Relaxed crystal structures

Ga2SbAs (I-42d), relaxed in HSE06+D3:
{"group": "I-42d", "cell": {"a": 5.832, "c": 11.615}, "sites": [["Ga", "8d", 0.2746, 0.25, 0.125], ["Sb", "4a", 0, 0, 0], ["As", "4b", 0, 0, 0.5]]}

In2BiAs (I-42d), relaxed in HSE06+D3:
{"group": "I-42d", "cell": {"a": 6.348, "c": 12.52}, "sites": [["In", "8d", 0.2812, 0.25, 0.125], ["Bi", "4a", 0, 0, 0], ["As", "4b", 0, 0, 0.5]]}
